Relaxed surfaces of Al3F11 (P21/c)

Miller indices refer to the conventional cell with roughly a = 3.6 Å, b = 7.0 Å, c = 12.1 Å, beta = 89.7°. A slab's termination, or an adsorbate's site, needn't be the most stable one. Unless it was free, the lattice is the bulk crystal's, which may come from another functional.

A (001) slab (12 Al and 44 F atoms), relaxed in r2SCAN with the first 24 atoms held:
56
Lattice="6.9787 0 0 0 7.211 0 0 0 26.0346" pbc="T T F"
F 3.48 3.533 10.817
F 3.48 7.139 10.817
F 1.733 1.735 11.285
F 5.223 1.749 11.262
Al 1.737 3.537 11.285
Al 5.226 3.552 11.262
F 1.733 5.341 11.285
F 5.223 5.354 11.262
Al 1.737 7.142 11.285
Al 5.226 7.158 11.262
F 6.969 3.556 11.73
F 6.969 7.162 11.73
F 2.215 3.518 13.023
F 4.759 3.542 13.012
F 2.215 7.124 13.023
F 4.759 7.147 13.012
F 6.5 2.134 13.998
F 6.5 5.74 13.998
F 3.489 1.722 14.299
Al 3.489 3.524 14.299
F 3.489 5.327 14.299
Al 3.489 7.13 14.299
F 0.479 1.309 14.601
F 0.479 4.915 14.601
F 0.778 3.545 6.826
F 5.504 3.539 6.769
F 0.777 7.151 6.826
F 5.503 7.152 6.771
F 4.095 3.534 7.063
F 4.094 7.151 7.065
Al 0.021 3.545 8.314
Al 0.021 7.15 8.314
F 6.838 1.742 8.376
F 6.838 5.348 8.375
F 1.31 3.54 9.533
F 5.651 3.548 9.513
F 1.31 7.145 9.533
F 5.651 7.153 9.513
F 2.158 3.498 15.49
F 4.829 7.152 15.476
F 4.695 3.522 15.675
F 2.283 7.123 15.682
F 0.016 3.488 16.946
F 0.001 7.109 16.961
Al 1.757 3.499 17.181
Al 5.235 7.119 17.161
F 5.252 5.366 17.346
F 5.248 1.657 17.378
F 1.747 1.751 17.397
F 1.738 5.252 17.375
Al 5.224 3.513 17.499
Al 1.769 7.106 17.52
F 3.401 3.508 17.827
F 3.594 7.106 17.823
F 5.661 3.53 19.103
F 1.342 7.097 19.126

A (001) slab (6 Al and 22 F atoms), relaxed in r2SCAN with the first 12 atoms held:
28
Lattice="3.6055 0 0 0 6.9787 0 0 0 24.7413" pbc="T T F"
F 0.072 3.48 10.817
Al 0.069 1.737 11.285
F 1.87 1.733 11.285
Al 0.053 5.226 11.262
F 1.857 5.223 11.262
F 0.049 6.969 11.73
F 0.087 2.215 13.023
F 0.064 4.759 13.012
F 1.471 6.5 13.998
Al 0.081 3.489 14.299
F 1.884 3.489 14.299
F 2.296 0.479 14.601
F 0.069 1.2 6.973
F 1.561 4.138 7.047
F 0.053 5.806 6.958
F 2.165 2.87 7.052
Al 0.061 0.006 8.229
F 1.864 0.003 8.441
F 0.065 1.293 9.59
F 0.057 5.674 9.572
F 0.057 4.829 15.599
F 0.096 2.325 15.748
Al 0.075 5.329 17.224
F 0.085 0.119 17.299
Al 0.085 1.935 17.434
F 1.879 5.376 17.484
F 1.888 1.903 17.683
F 0.08 3.702 17.989

A (111) slab (24 Al and 88 F atoms), relaxed in r2SCAN with the first 42 atoms held:
112
Lattice="7.8551 0 0 1.6177 12.5015 0 0 0 26.351" pbc="T T F"
Al 2.964 7.362 10.95
F 2.172 1.109 10.959
Al 6.089 1.128 10.976
Al 4.527 4.245 10.963
F 6.882 7.381 10.967
Al 1.408 10.496 10.963
F 5.656 2.862 11.215
F 7.84 4.5 11.18
F 2.544 9.107 11.189
F 5.571 10.641 11.606
F 7.65 1.362 11.847
F 4.514 7.615 11.838
F 2.543 11.586 11.843
F 5.646 5.342 11.864
Al 1.342 0.708 12.507
F 5.265 0.727 12.527
F 3.699 3.844 12.513
F 2.133 6.961 12.499
Al 6.057 6.98 12.519
F 8.436 10.095 12.513
F 2.884 0.072 13.189
F 1.752 2.346 13.162
F 7.603 6.325 13.18
F 6.473 8.603 13.183
F 3.445 9.548 13.421
F 7.414 3.187 13.846
F 1.742 4.826 13.812
F 6.473 11.082 13.837
F 0.517 0.306 14.06
Al 4.435 0.326 14.077
Al 2.872 3.443 14.064
Al 1.309 6.559 14.051
F 5.227 6.579 14.068
Al 7.608 9.693 14.064
F 4.001 2.059 14.316
F 6.185 3.698 14.282
F 8.744 8.305 14.29
F 3.916 9.839 14.707
F 5.995 0.56 14.948
F 2.859 6.813 14.939
F 8.743 10.784 14.945
F 3.991 4.54 14.965
F 7.338 2.128 6.403
F 6.082 4.594 6.408
F 4.197 8.282 6.355
F 2.893 10.919 6.355
F 2.864 4.573 7.416
F 2.24 5.828 7.415
F 0.344 0.233 7.791
F 5.122 6.454 7.777
F 4 2.037 8.003
Al 7.803 1.991 8
Al 6.267 5.066 7.998
Al 4.672 8.199 7.951
F 8.736 8.254 8.006
Al 3.104 11.335 7.955
F 4.242 9.944 8.214
F 7.424 3.722 8.34
F 6.256 8.48 8.65
F 4.286 12.429 8.645
F 1.539 2.214 8.681
F 7.403 6.185 8.705
Al 3.092 1.552 9.383
F 6.822 1.551 9.383
F 5.317 4.566 9.38
F 3.706 7.786 9.356
Al 7.805 7.827 9.394
F 2.194 10.822 9.364
F 3.372 3.162 10.149
F 8.086 9.434 10.147
F 4.535 0.814 10.153
F 1.401 7.078 10.154
F 5.11 10.381 10.308
F 1.223 4.01 10.746
F 3.435 5.647 10.687
F 8.17 11.905 10.707
F 2.049 3.068 15.626
F 8.365 6.148 15.627
Al 4.423 6.187 15.586
F 6.803 9.315 15.643
F 5.265 12.407 15.649
Al 9.177 12.421 15.576
F 7.938 1.552 16.191
F 5.954 5.517 16.21
F 4.822 7.808 16.212
F 2.854 11.768 16.218
F 7.984 4.037 16.913
F 1.956 8.86 16.928
F 4.883 10.301 16.938
Al 1.181 2.588 17.168
Al 7.455 5.749 17.174
F 3.651 5.813 17.2
Al 5.931 8.839 17.19
Al 4.35 12.019 17.193
F 8.403 12.039 17.19
F 2.4 1.276 17.33
F 7.124 7.507 17.348
F 2.376 3.699 18.098
F 1.197 6.069 18.103
F 7.139 9.933 18.117
F 5.952 12.319 18.119
F 2.294 8.972 18.279
F 4.676 2.775 18.446
Al 2.678 5.328 18.523
Al 7.435 11.569 18.523
F 0.414 2.166 18.647
F 6.032 2.42 18.599
F 6.654 5.332 18.637
F 5.128 8.434 18.653
F 3.541 11.627 18.656
F 3.24 5.611 20.011
F 8.016 11.852 20.004

A (111) slab (24 Al and 88 F atoms), relaxed in r2SCAN with the first 42 atoms held:
112
Lattice="7.8551 0 0 1.6177 12.5015 0 0 0 26.351" pbc="T T F"
Al 2.964 7.362 10.95
F 2.172 1.109 10.959
Al 6.089 1.128 10.976
Al 4.527 4.245 10.963
F 6.882 7.381 10.967
Al 1.408 10.496 10.963
F 5.656 2.862 11.215
F 7.84 4.5 11.18
F 2.544 9.107 11.189
F 5.571 10.641 11.606
F 7.65 1.362 11.847
F 4.514 7.615 11.838
F 2.543 11.586 11.843
F 5.646 5.342 11.864
Al 1.342 0.708 12.507
F 5.265 0.727 12.527
F 3.699 3.844 12.513
F 2.133 6.961 12.499
Al 6.057 6.98 12.519
F 8.436 10.095 12.513
F 2.884 0.072 13.189
F 1.752 2.346 13.162
F 7.603 6.325 13.18
F 6.473 8.603 13.183
F 3.445 9.548 13.421
F 7.414 3.187 13.846
F 1.742 4.826 13.812
F 6.473 11.082 13.837
F 0.517 0.306 14.06
Al 4.435 0.326 14.077
Al 2.872 3.443 14.064
Al 1.309 6.559 14.051
F 5.227 6.579 14.068
Al 7.608 9.693 14.064
F 4.001 2.059 14.316
F 6.185 3.698 14.282
F 8.744 8.305 14.29
F 3.916 9.839 14.707
F 5.995 0.56 14.948
F 2.859 6.813 14.939
F 8.743 10.784 14.945
F 3.991 4.54 14.965
F 7.336 2.129 6.404
F 6.08 4.592 6.409
F 4.197 8.282 6.356
F 2.893 10.919 6.355
F 2.865 4.574 7.406
F 2.242 5.829 7.407
F 0.344 0.233 7.791
F 5.123 6.454 7.778
F 4 2.035 8.002
Al 7.802 1.991 8
Al 6.267 5.065 7.998
Al 4.672 8.199 7.951
F 8.735 8.255 8.006
Al 3.104 11.335 7.954
F 4.241 9.944 8.214
F 7.424 3.722 8.341
F 4.286 12.429 8.646
F 1.54 2.214 8.68
F 7.404 6.186 8.705
F 6.256 8.48 8.651
Al 3.09 1.551 9.383
F 6.822 1.552 9.383
F 5.318 4.566 9.381
F 3.706 7.786 9.356
Al 7.804 7.826 9.394
F 2.194 10.822 9.364
F 3.373 3.161 10.148
F 8.086 9.434 10.146
F 4.535 0.814 10.152
F 1.401 7.078 10.154
F 5.109 10.382 10.308
F 1.223 4.01 10.746
F 3.435 5.647 10.687
F 8.169 11.904 10.707
F 2.05 3.068 15.626
F 8.365 6.148 15.626
Al 4.421 6.188 15.586
F 6.805 9.313 15.642
F 5.265 12.408 15.648
Al 9.177 12.421 15.576
F 7.936 1.552 16.191
F 5.951 5.515 16.212
F 4.819 7.807 16.219
F 2.853 11.767 16.218
F 7.985 4.037 16.91
F 1.911 8.87 16.908
F 4.889 10.301 16.935
Al 1.18 2.588 17.167
Al 7.455 5.747 17.173
F 3.647 5.809 17.198
Al 5.934 8.84 17.191
Al 4.35 12.017 17.192
F 8.401 12.042 17.19
F 2.398 1.274 17.329
F 7.125 7.506 17.343
F 2.372 3.696 18.104
F 1.192 6.065 18.106
F 7.144 9.935 18.118
F 5.949 12.318 18.122
F 2.469 8.808 18.188
F 4.666 2.759 18.45
Al 2.675 5.326 18.523
Al 7.434 11.572 18.524
F 0.412 2.159 18.646
F 6.019 2.407 18.625
F 6.649 5.337 18.637
F 5.143 8.436 18.663
F 3.538 11.621 18.653
F 3.24 5.617 20.008
F 8.016 11.858 20.004
